Relaxed crystal structures

Ag16Hg7Ge8NbO32 (P1), relaxed in r2SCAN:
{"group": "P1", "cell": {"a": 9.952, "b": 9.807, "c": 9.895, "alpha": 89.65, "beta": 89.27, "gamma": 86.68}, "sites": [["Ag", "1a", 0.4994, 0, 0.75], ["Ag", "1a", 0.4894, 0.2805, 0.0596], ["Ag", "1a", 0.9782, 0.7149, 0.0312], ["Ag", "1a", 0.9741, -0.1137, 0.284], ["Ag", "1a", 0.473, 0.4537, 0.2887], ["Ag", "1a", 0.4851, 0.7695, 0.57], ["Ag", "1a", 0.9902, 0.2147, 0.5594], ["Ag", "1a", 1.0004, 0.4995, 0.7422], ["Ag", "1a", 0.4585, 0.4925, 0.7402], ["Ag", "1a", 0.5022, 0.73, -0.0289], ["Ag", "1a", 0.9655, 0.2495, -0.0425], ["Ag", "1a", 0.9946, 0.5374, 0.2747], ["Ag", "1a", 0.4994, 0.091, 0.2905], ["Ag", "1a", 0.4691, 0.282, 0.5182], ["Ag", "1a", 1.0035, 0.6979, 0.5242], ["Ag", "1a", 0.9724, -0.0254, 0.7493], ["Nb", "1a", 0.2407, 0.994, 0.0644], ["Hg", "1a", 0.6689, 0.7387, 0.2807], ["Hg", "1a", 0.2324, 0.4896, 0.5402], ["Hg", "1a", 0.71, 0.2462, 0.7723], ["Hg", "1a", 0.1993, 0.5043, 0.0428], ["Hg", "1a", 0.8098, 0.2456, 0.2769], ["Hg", "1a", 0.1994, 0.0026, 0.5486], ["Hg", "1a", 0.7301, 0.7451, 0.7713], ["Ge", "1a", 0.2586, 0.2283, 0.8163], ["Ge", "1a", 0.7363, -0.0061, 0.033], ["Ge", "1a", 0.2824, 0.7545, 0.2935], ["Ge", "1a", 0.7388, 0.4892, 0.5247], ["Ge", "1a", 0.2222, 0.7638, 0.8096], ["Ge", "1a", 0.7377, 0.4922, 0.0274], ["Ge", "1a", 0.1988, 0.239, 0.2888], ["Ge", "1a", 0.7397, -0.0083, 0.5125], ["O", "1a", 0.1444, 0.1357, 0.7289], ["O", "1a", 0.153, 0.3563, 0.8937], ["O", "1a", 0.3283, 0.1122, 0.952], ["O", "1a", 0.3501, 0.8838, 0.1766], ["O", "1a", 0.6235, 0.9081, 0.9313], ["O", "1a", 0.6576, 0.1182, 0.1394], ["O", "1a", 0.822, 0.8679, 0.1324], ["O", "1a", 0.8249, 0.6042, 0.4225], ["O", "1a", 0.1766, 0.6634, 0.1918], ["O", "1a", 0.1631, 0.8445, 0.3982], ["O", "1a", 0.4202, 0.6744, 0.3661], ["O", "1a", 0.4088, 0.2667, 0.7437], ["O", "1a", 0.6536, 0.3786, 0.4203], ["O", "1a", 0.6292, 0.5877, 0.6333], ["O", "1a", 0.8444, 0.3881, 0.6336], ["O", "1a", 0.8411, 0.0782, 0.9181], ["O", "1a", 0.0684, 0.7207, 0.7502], ["O", "1a", 0.1553, 0.8782, 0.951], ["O", "1a", 0.3237, 0.636, 0.8876], ["O", "1a", 0.2987, 0.3397, 0.1869], ["O", "1a", 0.637, 0.3884, 0.9291], ["O", "1a", 0.621, 0.5874, 0.1317], ["O", "1a", 0.8596, 0.3982, 0.125], ["O", "1a", 0.8608, 0.075, 0.4145], ["O", "1a", 0.1318, 0.1082, 0.1733], ["O", "1a", 0.0566, 0.3182, 0.3587], ["O", "1a", 0.3066, 0.1434, 0.3983], ["O", "1a", 0.3178, 0.8663, 0.7065], ["O", "1a", 0.6203, 0.9086, 0.4164], ["O", "1a", 0.6441, 0.1113, 0.6133], ["O", "1a", 0.8314, 0.8701, 0.613], ["O", "1a", 0.8315, 0.5948, 0.9179]]}
